Relaxed crystal structures

BaAgP (P63/mmc), relaxed in r2SCAN+rVV10:
{"group": "P6_3/mmc", "cell": {"a": 4.483, "c": 8.865}, "sites": [["Ba", "2a", 0, 0, 0], ["Ag", "2d", "1/3", "2/3", 0.75], ["P", "2c", "1/3", "2/3", 0.25]]}

LiBaP (P63/mmc), relaxed in r2SCAN+rVV10:
{"group": "P6_3/mmc", "cell": {"a": 4.502, "c": 8.671}, "sites": [["Ba", "2a", 0, 0, 0], ["Li", "2d", "1/3", "2/3", 0.75], ["P", "2c", "1/3", "2/3", 0.25]]}

KBaP (F-43m), relaxed in r2SCAN+rVV10:
{"group": "F-43m", "cell": {"a": 7.597}, "sites": [["P", "4a", 0, 0, 0], ["Ba", "4c", 0.25, 0.25, 0.25], ["K", "4d", 0.75, 0.75, 0.75]]}

CsBaP (F-43m), relaxed in r2SCAN+rVV10:
{"group": "F-43m", "cell": {"a": 7.889}, "sites": [["P", "4a", 0, 0, 0], ["Ba", "4c", 0.25, 0.25, 0.25], ["Cs", "4d", 0.75, 0.75, 0.75]]}

CsBaP (P4/nmm), relaxed in r2SCAN+rVV10:
{"group": "P4/nmm", "origin": 1, "cell": {"a": 5.55, "c": 8.119}, "sites": [["Ba", "2a", 0, 0, 0], ["P", "2c", 0, 0.5, 0.1951], ["Cs", "2c", 0, 0.5, 0.6185]]}

CsBaP (P63/mmc), relaxed in r2SCAN+rVV10:
{"group": "P6_3/mmc", "cell": {"a": 5.72, "c": 7.162}, "sites": [["Cs", "2a", 0, 0, 0], ["Ba", "2d", "1/3", "2/3", 0.75], ["P", "2c", "1/3", "2/3", 0.25]]}

RbBaP (P4/nmm), relaxed in r2SCAN+rVV10:
{"group": "P4/nmm", "origin": 1, "cell": {"a": 5.539, "c": 7.915}, "sites": [["Ba", "2a", 0, 0, 0], ["P", "2c", 0, 0.5, 0.1992], ["Rb", "2c", 0, 0.5, 0.6132]]}

Ba3PI3 (Pm-3m), relaxed in r2SCAN+rVV10:
{"group": "Pm-3m", "cell": {"a": 6.804}, "sites": [["Ba", "3c", 0, 0.5, 0.5], ["P", "1b", 0.5, 0.5, 0.5], ["I", "3d", 0.5, 0, 0]]}

FrBaP (P4/nmm), relaxed in r2SCAN+rVV10:
{"group": "P4/nmm", "origin": 1, "cell": {"a": 5.564, "c": 8.215}, "sites": [["Ba", "2a", 0, 0, 0], ["P", "2c", 0, 0.5, 0.1925], ["Fr", "2c", 0, 0.5, 0.6193]]}

Cs2Ba2AsP (P4mm), relaxed in r2SCAN+rVV10:
{"group": "P4mm", "cell": {"a": 5.604, "c": 8.211}, "sites": [["Ba", "2c", 0.5, 0, 0], ["P", "1a", 0, 0, 0.1885], ["As", "1b", 0.5, 0.5, 0.7965], ["Cs", "1a", 0, 0, 0.6124], ["Cs", "1b", 0.5, 0.5, 0.3733]]}

Fr2Ba2AsP (P4mm), relaxed in r2SCAN+rVV10:
{"group": "P4mm", "cell": {"a": 5.616, "c": 8.309}, "sites": [["Ba", "2c", 0.5, 0, 0], ["P", "1a", 0, 0, 0.1861], ["As", "1b", 0.5, 0.5, 0.799], ["Fr", "1a", 0, 0, 0.6135], ["Fr", "1b", 0.5, 0.5, 0.3729]]}

FrBaP (R-3m), relaxed in r2SCAN+rVV10:
{"group": "R-3m", "cell": {"a": 5.495, "c": 30.079}, "sites": [["Fr", "6c", 0, 0, 0.1258], ["P", "6c", 0, 0, 0.2672], ["Ba", "6c", 0, 0, 0.3742]]}

Rb2Ba2PI3 (R-3m), relaxed in r2SCAN+rVV10:
{"group": "R-3m", "cell": {"a": 4.833, "c": 51.516}, "sites": [["P", "3a", 0, 0, 0], ["Ba", "6c", 0, 0, 0.3648], ["I", "6c", 0, 0, 0.2549], ["Rb", "6c", 0, 0, 0.1225], ["I", "3b", 0, 0, 0.5]]}
